Relaxed structures: Im-3m Na(111) on P42/mnm TaO2(101)

2 cells of Na(111) on 2 of TaO2(101), with [10-1] along [10-1]; the film is strained by −3.4% and −3.5% in the plane and +2.5% along its normal. The learned potential PET-MAD placed the film on the substrate, for up to three pairs of terminations. DFT then relaxed up to 6 Å on each side of the interface, with the rest of the substrate held and the rest of the film rigid, and the same atoms of each slab alone.

The interface (Na20O40Ta20), relaxed in r2SCAN+rVV10:
80
Lattice="0 5.7118 0 -9.896 0 0 0 0 38.4" pbc="T T F"
O -8.772 1.908 7.494
O -3.824 1.908 7.494
O -8.538 4.767 7.488
O -3.59 4.767 7.488
Ta -9.723 0.265 8.258
Ta -4.775 0.265 8.258
Ta -7.594 3.123 8.264
Ta -2.646 3.123 8.264
O -6.333 1.541 8.693
O -1.385 1.541 8.693
O -6.033 4.396 8.681
O -1.085 4.396 8.681
O -8.798 0.512 10.021
O -3.85 0.512 10.021
O -8.523 3.368 10.026
O -3.575 3.368 10.026
Ta -7.329 1.776 10.521
Ta -2.381 1.776 10.521
Ta -5.043 4.629 10.517
Ta -0.095 4.629 10.517
O -6.448 0.023 11.358
O -1.5 0.023 11.358
O -5.923 2.878 11.36
O -0.975 2.878 11.36
O -8.368 1.676 12.383
O -3.42 1.676 12.383
O -8.95 4.53 12.382
O -4.002 4.53 12.382
Ta -4.948 2.851 13.137
Ta 0 2.851 13.137
Ta -7.422 5.707 13.137
Ta -2.474 5.707 13.137
O -0.993 1.231 13.762
O -5.943 1.253 13.786
O -6.417 4.106 13.769
O -1.48 4.088 13.757
O -8.438 0.242 14.815
O -3.517 0.26 14.808
O -8.853 3.103 14.799
O -3.941 3.086 14.813
Ta -9.835 1.385 15.647
Ta -2.547 4.245 15.639
Ta -4.881 1.359 15.708
Ta -7.482 4.233 15.671
O -6.33 2.635 16.218
O -1.387 2.65 16.176
O -6.03 5.484 16.224
O -1.096 5.501 16.175
O -8.795 1.576 17.512
O -3.832 1.589 17.543
O -8.577 4.449 17.473
O -3.621 4.419 17.472
Ta -0.172 0.062 17.944
Ta -7.332 2.901 17.94
Ta -2.337 2.917 17.917
Ta -5.079 0.03 18.01
O -6.275 1.291 18.811
O -1.31 1.318 18.843
O -6.184 4.145 18.842
O -1.203 4.162 18.839
Na -4.974 2.716 20.138
Na -7.488 5.594 20.168
Na -0.284 2.737 20.439
Na -2.231 5.59 20.372
Na -4.874 5.56 22.226
Na -7.368 2.72 22.79
Na -9.55 5.58 23.379
Na -3.579 2.707 23.678
Na -0.632 2.722 25.264
Na -5.924 5.574 25.3
Na -7.387 2.719 26.23
Na -2.439 5.575 26.23
Na -4.09 2.719 27.515
Na -9.037 5.575 27.515
Na -0.792 2.718 28.795
Na -5.74 5.574 28.795
Na -7.384 2.723 29.802
Na -2.436 5.578 29.802
Na -4.081 2.722 31.122
Na -9.029 5.578 31.122

The strained slab of Im-3m Na(111) alone (Na20), relaxed in r2SCAN+rVV10:
20
Lattice="0 5.7118 0 -9.896 0 0 0 0 24" pbc="T T F"
Na -3.995 2.686 6.52
Na -8.995 5.542 6.527
Na -0.722 2.689 7.935
Na -5.689 5.548 7.895
Na -7.319 2.69 8.866
Na -2.39 5.544 8.862
Na -4.028 2.687 10.172
Na -8.985 5.543 10.173
Na -0.737 2.687 11.506
Na -5.687 5.54 11.488
Na -7.334 2.685 12.587
Na -2.386 5.541 12.587
Na -4.036 2.685 13.872
Na -8.984 5.541 13.872
Na -0.739 2.684 15.153
Na -5.687 5.54 15.153
Na -7.331 2.689 16.16
Na -2.383 5.545 16.16
Na -4.027 2.689 17.48
Na -8.976 5.545 17.48
